Relaxed structures from a DFT study of Zn on Hf's site in HfSiO4 (I41/amd)

They can include metastable forms and reference structures, such as a clean host or a free molecule. Learned potentials proposed many of the starting structures, and made any amorphous part.

A periodic cell (Hf29O120Si30Zn, charge -2), relaxed in r2SCAN:
180
Lattice="9.8719 3.2906 8.956 3.2906 -9.8719 -8.956 -3.2906 9.8719 -8.956" pbc="T T T"
O 0.002 1.229 -16.019
Si 0 0.025 -14.934
O 1.205 -3.287 -14.514
O 1.215 0.015 -13.857
Hf 3.292 -0.012 -13.431
Si -0.003 3.28 -13.433
O 3.29 -2.078 -13.059
O 3.301 2.069 -13.01
O -0.005 4.496 -12.354
O -0.002 2.072 -12.343
Si 3.29 -3.291 -11.954
Hf 0.005 -0.008 -11.941
Si 3.29 3.285 -11.938
O 2.08 -0.022 -11.53
O 4.503 -0.023 -11.529
O -2.077 6.586 -11.509
O 2.008 -3.29 -11.008
O 4.572 -3.291 -11.008
O 2.072 3.292 -10.867
O 4.506 3.295 -10.865
Hf -0.011 3.288 -10.452
Si 3.289 -6.538 -10.434
Si 3.291 -0.044 -10.434
Hf 6.581 3.291 -10.449
O 6.593 -1.202 -10.042
O -0.001 1.218 -10.026
O 6.576 1.22 -10.03
O -0.004 5.364 -10.028
O 3.29 -7.8 -9.405
O 3.291 1.219 -9.405
O 3.293 5.355 -9.367
O 3.29 -5.366 -9.335
O 3.29 -1.215 -9.335
Hf 3.294 -9.844 -8.952
Zn 3.29 -3.291 -8.956
Si 6.58 0.002 -8.957
Hf 3.286 3.263 -8.952
Si -0.001 6.581 -8.956
O 1.215 -3.291 -8.576
O 5.365 -3.291 -8.576
O 1.205 3.286 -8.542
O 5.367 3.288 -8.538
O 7.794 3.293 -8.538
O 5.379 -6.594 -7.869
O 1.201 0.012 -7.869
O 5.378 0.013 -7.871
O 7.799 0 -7.885
O -1.217 6.585 -7.883
O 1.216 6.577 -7.883
Hf 3.29 -6.512 -7.484
Si 6.537 -3.292 -7.478
Hf 3.29 -0.07 -7.484
Si -0.012 3.285 -7.469
Si 6.581 3.29 -7.462
Hf 3.293 6.571 -7.459
O 3.287 2.061 -7.063
O 9.872 2.088 -7.042
O 3.289 4.493 -7.042
O 3.29 -4.573 -6.903
O 3.291 -2.008 -6.903
O 6.558 -4.504 -6.382
O 6.559 -2.08 -6.382
O -0.015 2.076 -6.388
O 6.592 2.077 -6.385
O -0.005 4.504 -6.402
O 6.569 4.504 -6.385
O 0.004 8.658 -6.402
Hf 6.57 -6.579 -5.968
Si 3.29 -3.291 -5.957
Hf 0.01 -0.002 -5.968
Hf 6.573 -0.006 -5.97
Si 3.29 3.265 -5.978
Hf -0.001 6.581 -5.967
Hf 6.588 6.587 -5.97
O 8.653 0.001 -5.568
O 2.084 6.577 -5.558
O 4.508 6.58 -5.568
O 4.516 -6.619 -5.53
O 2.064 0.038 -5.53
O 4.521 0.038 -5.529
O 8.641 6.543 -5.529
O 2.077 -3.29 -4.853
O 4.503 -3.291 -4.853
O 8.65 -3.301 -4.901
O 2.074 3.275 -4.901
O 4.506 3.266 -4.901
O 8.656 3.315 -4.901
O 2.08 9.872 -4.898
Hf 6.568 -3.293 -4.48
Si 3.293 0.011 -4.477
Si 9.86 0.002 -4.478
Hf -0.003 3.303 -4.475
Hf 6.581 3.291 -4.478
Si 3.301 6.579 -4.478
O 6.581 -5.371 -4.057
O 6.596 -1.216 -4.054
O -0.011 1.221 -4.054
O 6.605 1.216 -4.054
O -0.001 5.368 -4.103
O 6.556 5.365 -4.054
O 6.565 7.797 -4.054
O 9.875 -5.366 -3.403
O 3.294 -1.206 -3.398
O 9.833 -1.226 -3.426
O 3.291 1.218 -3.387
O 9.833 1.23 -3.426
O 3.328 5.351 -3.426
O 3.328 7.807 -3.426
Hf 3.29 -3.291 -2.989
Hf 9.874 -3.28 -2.987
Si 0 0.005 -2.982
Si 6.606 0 -2.977
Hf 3.284 3.298 -2.985
Si 6.555 6.581 -2.977
Hf 3.288 9.861 -2.987
O 5.367 -3.295 -2.553
O 7.795 -3.306 -2.567
O 11.949 -3.268 -2.573
O 1.21 3.312 -2.574
O 5.367 3.279 -2.57
O 7.794 3.302 -2.57
O 5.366 9.887 -2.567
O 1.218 -0.002 -1.91
O 5.378 -0.001 -1.913
O 7.81 -0.003 -1.893
O 5.351 6.584 -1.893
O 7.783 6.582 -1.913
Si 6.586 -3.302 -1.486
Hf 3.3 0.003 -1.496
Hf 9.941 0 -1.472
Si 6.581 3.29 -1.494
Hf 3.22 6.581 -1.472
Si 6.575 9.883 -1.486
O 9.876 -4.511 -1.074
O 3.294 -2.074 -1.072
O 9.859 -2.089 -1.086
O 3.29 2.073 -1.07
O 9.858 2.088 -1.084
O 3.303 4.493 -1.084
O 6.586 -2.085 -0.413
O 6.583 2.077 -0.417
O 6.578 4.504 -0.417
O 6.576 8.666 -0.413
O 6.578 11.097 -0.41
Si 9.872 -3.292 -0.001
Hf 6.609 -0.004 -0.003
Si 3.292 3.291 0.002
Si 9.87 3.29 0.002
Hf 6.553 6.585 -0.003
O 2.084 0.005 0.414
O 4.516 0.003 0.411
O 8.652 0 0.449
O 4.509 6.581 0.449
O 8.646 6.578 0.411
O 8.653 -3.291 1.071
O 11.074 -3.304 1.085
O 4.511 3.295 1.075
O 8.651 3.286 1.075
Si 3.301 0.005 1.487
Si 9.915 0.001 1.479
Hf 6.581 3.291 1.494
Hf 6.578 9.882 1.497
O 6.579 -1.218 1.911
O 6.576 1.216 1.91
O 6.585 5.365 1.91
O 6.582 7.799 1.911
O 9.893 -1.211 2.574
O 3.305 1.214 2.568
O 9.894 1.213 2.574
Si 6.586 -0.001 2.983
Si 6.575 6.582 2.983
O 5.366 3.294 3.403
O 7.796 3.287 3.403
O 7.802 0.01 4.055
O 7.791 6.581 4.058
Hf 9.884 0.002 4.476
Si 6.581 3.29 4.478
O 9.871 2.08 4.899
O 6.577 2.075 5.553
O 8.655 3.286 7.047
